Relaxed crystal structures

Al2CS (I-42d), relaxed in r2SCANh:
{"group": "I-42d", "cell": {"a": 5.007, "c": 9.664}, "sites": [["Al", "8d", 0.1761, 0.25, 0.125], ["C", "4a", 0, 0, 0], ["S", "4b", 0, 0, 0.5]]}

Al15C8SbS8 (C2), relaxed in r2SCANh:
{"group": "C2", "cell": {"a": 10.182, "b": 10.022, "c": 10.861, "beta": 116.19}, "sites": [["Al", "2a", 0, 0, 0], ["Al", "2a", 0, 0.4969, 0], ["Al", "2b", 0, 0.2469, 0.5], ["Al", "4c", 0.071, 0.283, 0.24], ["Al", "4c", 0.0899, 0.787, 0.2475], ["Al", "4c", 0.0915, 0.0354, 0.7496], ["Al", "4c", 0.0922, 0.534, 0.752], ["Al", "4c", 0.2419, 0.8239, 0.9929], ["Al", "4c", 0.2477, 0.5736, 0.5002], ["C", "4c", 0.0588, 0.9116, 0.8715], ["C", "4c", 0.0608, 0.6584, 0.3727], ["C", "4c", 0.0615, 0.1565, 0.3754], ["C", "4c", 0.0759, 0.4091, 0.8833], ["Sb", "2b", 0, 0.7856, 0.5], ["S", "4c", 0.1854, 0.6633, 0.1204], ["S", "4c", 0.1868, 0.16, 0.1261], ["S", "4c", 0.1872, 0.4087, 0.6235], ["S", "4c", 0.2394, 0.9294, 0.661]]}

Al15BC8S8 (C2), relaxed in r2SCANh:
{"group": "C2", "cell": {"a": 9.922, "b": 10.118, "c": 10.646, "beta": 116.43}, "sites": [["Al", "2a", 0, 0, 0], ["Al", "2a", 0, 0.4947, 0], ["Al", "2b", 0, 0.7438, 0.5], ["Al", "4c", 0.0792, 0.2849, 0.2592], ["Al", "4c", 0.0918, 0.5348, 0.7455], ["Al", "4c", 0.0918, 0.7895, 0.2521], ["Al", "4c", 0.0971, 0.0292, 0.7501], ["Al", "4c", 0.2488, 0.3208, 0.0015], ["Al", "4c", 0.2486, 0.568, 0.4974], ["B", "2b", 0, 0.1786, 0.5], ["C", "4c", 0.0496, 0.156, 0.3901], ["C", "4c", 0.0643, 0.4085, 0.8716], ["C", "4c", 0.0642, 0.6593, 0.3735], ["C", "4c", 0.0646, 0.9095, 0.8751], ["S", "4c", 0.1827, 0.1618, 0.1309], ["S", "4c", 0.1869, 0.658, 0.1224], ["S", "4c", 0.1924, 0.4143, 0.6236], ["S", "4c", 0.1919, 0.9023, 0.6242]]}

Al15C8SbS8 (C2), relaxed in HSEsol:
{"group": "C2", "cell": {"a": 10.148, "b": 9.957, "c": 10.81, "beta": 116.12}, "sites": [["Al", "2a", 0, 0, 0], ["Al", "2a", 0, 0.4967, 0], ["Al", "2b", 0, 0.2468, 0.5], ["Al", "4c", 0.0695, 0.2819, 0.2391], ["Al", "4c", 0.0905, 0.7868, 0.2478], ["Al", "4c", 0.0916, 0.0343, 0.7487], ["Al", "4c", 0.0917, 0.5345, 0.7512], ["Al", "4c", 0.2415, 0.8237, 0.9928], ["Al", "4c", 0.2474, 0.574, 0.5006], ["C", "4c", 0.0585, 0.9111, 0.8713], ["C", "4c", 0.0614, 0.1557, 0.3754], ["C", "4c", 0.0606, 0.6597, 0.3741], ["C", "4c", 0.0765, 0.4092, 0.8834], ["Sb", "2b", 0, 0.7886, 0.5], ["S", "4c", 0.1858, 0.6623, 0.1209], ["S", "4c", 0.1867, 0.1598, 0.126], ["S", "4c", 0.1869, 0.4084, 0.6234], ["S", "4c", 0.2408, 0.9282, 0.6612]]}

Al15C8BiS8 (C2), relaxed in r2SCANh:
{"group": "C2", "cell": {"a": 10.197, "b": 10.088, "c": 10.913, "beta": 116.62}, "sites": [["Al", "2a", 0, 0, 0], ["Al", "2a", 0, 0.4956, 0], ["Al", "2b", 0, 0.2478, 0.5], ["Al", "4c", 0.0732, 0.2828, 0.2409], ["Al", "4c", 0.091, 0.0378, 0.7527], ["Al", "4c", 0.0908, 0.7856, 0.2449], ["Al", "4c", 0.0916, 0.5325, 0.7539], ["Al", "4c", 0.242, 0.8235, 0.9917], ["Al", "4c", 0.2484, 0.5731, 0.4984], ["C", "4c", 0.0581, 0.9121, 0.8718], ["C", "4c", 0.0617, 0.1575, 0.3755], ["C", "4c", 0.0639, 0.6543, 0.3661], ["C", "4c", 0.0749, 0.4074, 0.8837], ["Bi", "2b", 0, 0.7861, 0.5], ["S", "4c", 0.1856, 0.6636, 0.1172], ["S", "4c", 0.1872, 0.1597, 0.1269], ["S", "4c", 0.1871, 0.4095, 0.6235], ["S", "4c", 0.2375, 0.9327, 0.6634]]}

InAl15C8S8 (C2), relaxed in r2SCANh:
{"group": "C2", "cell": {"a": 10.093, "b": 10.075, "c": 10.925, "beta": 117.18}, "sites": [["In", "2a", 0, 0, 0], ["Al", "2a", 0, 0.4922, 0], ["Al", "2b", 0, 0.2429, 0.5], ["Al", "2b", 0, 0.7462, 0.5], ["Al", "4c", 0.1536, 0.4564, 0.7453], ["Al", "4c", 0.1627, 0.9579, 0.7486], ["Al", "4c", 0.1641, 0.7053, 0.2519], ["Al", "4c", 0.1671, 0.2102, 0.2552], ["Al", "4c", 0.2432, 0.6719, 0.9971], ["Al", "4c", 0.2485, 0.9209, 0.4959], ["C", "4c", 0.1859, 0.3305, 0.6254], ["C", "4c", 0.1862, 0.8355, 0.6211], ["C", "4c", 0.1866, 0.581, 0.1247], ["C", "4c", 0.2072, 0.0894, 0.1374], ["S", "4c", 0.0614, 0.8255, 0.8654], ["S", "4c", 0.0616, 0.0825, 0.3728], ["S", "4c", 0.0617, 0.3297, 0.8754], ["S", "4c", 0.0677, 0.5816, 0.3801]]}

Al16C8TeS7 (I-4), relaxed in r2SCANh:
{"group": "I-4", "cell": {"a": 7.172, "c": 19.366}, "sites": [["Al", "8g", 0.0359, 0.2087, 0.3099], ["Al", "8g", 0.0368, 0.7139, 0.5621], ["Al", "8g", 0.0377, 0.2151, 0.8133], ["Al", "8g", 0.0409, 0.6977, 0.0679], ["C", "4e", 0, 0, 0.2469], ["C", "4f", 0, 0.5, 0.0005], ["C", "8g", 0.2436, 0.7546, 0.6271], ["Te", "2a", 0, 0, 0], ["S", "2b", 0, 0, 0.5], ["S", "2c", 0, 0.5, 0.25], ["S", "2d", 0, 0.5, 0.75], ["S", "8g", 0.2467, 0.7524, 0.3734]]}

GaAl15C8S8 (C2), relaxed in r2SCANh:
{"group": "C2", "cell": {"a": 10.023, "b": 10.024, "c": 10.892, "beta": 117.38}, "sites": [["Ga", "2a", 0, 0, 0], ["Al", "2a", 0, 0.5065, 0], ["Al", "2b", 0, 0.2568, 0.5], ["Al", "2b", 0, 0.756, 0.5], ["Al", "4c", 0.0884, 0.044, 0.7491], ["Al", "4c", 0.0883, 0.2934, 0.2497], ["Al", "4c", 0.0882, 0.5436, 0.7502], ["Al", "4c", 0.0889, 0.7923, 0.2514], ["Al", "4c", 0.2484, 0.3292, 0.0005], ["Al", "4c", 0.2495, 0.0801, 0.4993], ["C", "4c", 0.0624, 0.1689, 0.3749], ["C", "4c", 0.0623, 0.4185, 0.875], ["C", "4c", 0.063, 0.6676, 0.3758], ["C", "4c", 0.0639, 0.9165, 0.8727], ["S", "4c", 0.1874, 0.6688, 0.1249], ["S", "4c", 0.1872, 0.9184, 0.6245], ["S", "4c", 0.1878, 0.4183, 0.6254], ["S", "4c", 0.1889, 0.169, 0.1263]]}

Al16C8SeS7 (I-4), relaxed in r2SCANh:
{"group": "I-4", "cell": {"a": 7.111, "c": 19.352}, "sites": [["Al", "8g", 0.0366, 0.2115, 0.3115], ["Al", "8g", 0.0372, 0.2138, 0.8128], ["Al", "8g", 0.037, 0.7133, 0.5623], ["Al", "8g", 0.0382, 0.7071, 0.0645], ["C", "4e", 0, 0, 0.2489], ["C", "4f", 0, 0.5, 0.0002], ["C", "8g", 0.2478, 0.7517, 0.6257], ["Se", "2a", 0, 0, 0], ["S", "2b", 0, 0, 0.5], ["S", "2c", 0, 0.5, 0.25], ["S", "2d", 0, 0.5, 0.75], ["S", "8g", 0.2488, 0.751, 0.3744]]}

Al15C8SbS8 (P1), no spin, relaxed in r2SCANh:
{"group": "P1", "cell": {"a": 7.142, "b": 7.144, "c": 10.876, "alpha": 71.06, "beta": 107.75, "gamma": 90.49}, "sites": [["Sb", "1a", 0.7889, 0.7715, 0.4918], ["Al", "1a", 0.0004, -0.0014, 0.0005], ["Al", "1a", 0.4955, 0.4981, -0.0036], ["Al", "1a", 0.2458, 0.2479, 0.4991], ["Al", "1a", 0.3534, 0.2079, 0.24], ["Al", "1a", 0.2123, 0.3601, 0.7578], ["Al", "1a", 0.8741, 0.6918, 0.2459], ["Al", "1a", 0.7013, 0.8766, 0.7514], ["Al", "1a", 0.1324, 0.9467, 0.7535], ["Al", "1a", 0.9455, 0.12, 0.2534], ["Al", "1a", 0.6292, 0.4438, 0.7502], ["Al", "1a", 0.4346, 0.6218, 0.2443], ["Al", "1a", 0.0652, 0.5777, 0.9928], ["Al", "1a", 0.585, 0.066, 0.0072], ["Al", "1a", 0.8191, 0.3194, 0.5002], ["Al", "1a", 0.3304, 0.8221, 0.5014], ["C", "1a", 0.9717, 0.8519, 0.8731], ["C", "1a", 0.854, 0.9684, 0.13], ["C", "1a", 0.7086, 0.5872, 0.3655], ["C", "1a", 0.6056, 0.7234, 0.6233], ["C", "1a", 0.2179, 0.0951, 0.376], ["C", "1a", 0.0944, 0.222, 0.6249], ["C", "1a", 0.4862, 0.3341, 0.8811], ["C", "1a", 0.3326, 0.4803, 0.115], ["S", "1a", 0.8469, 0.4715, 0.1213], ["S", "1a", 0.4842, 0.8511, 0.8817], ["S", "1a", 0.3464, 0.972, 0.125], ["S", "1a", 0.9738, 0.3468, 0.8729], ["S", "1a", 0.5946, 0.2217, 0.6236], ["S", "1a", 0.2193, 0.5969, 0.377], ["S", "1a", 0.1864, 0.6995, 0.6699], ["S", "1a", 0.69, 0.1469, 0.3487]]}
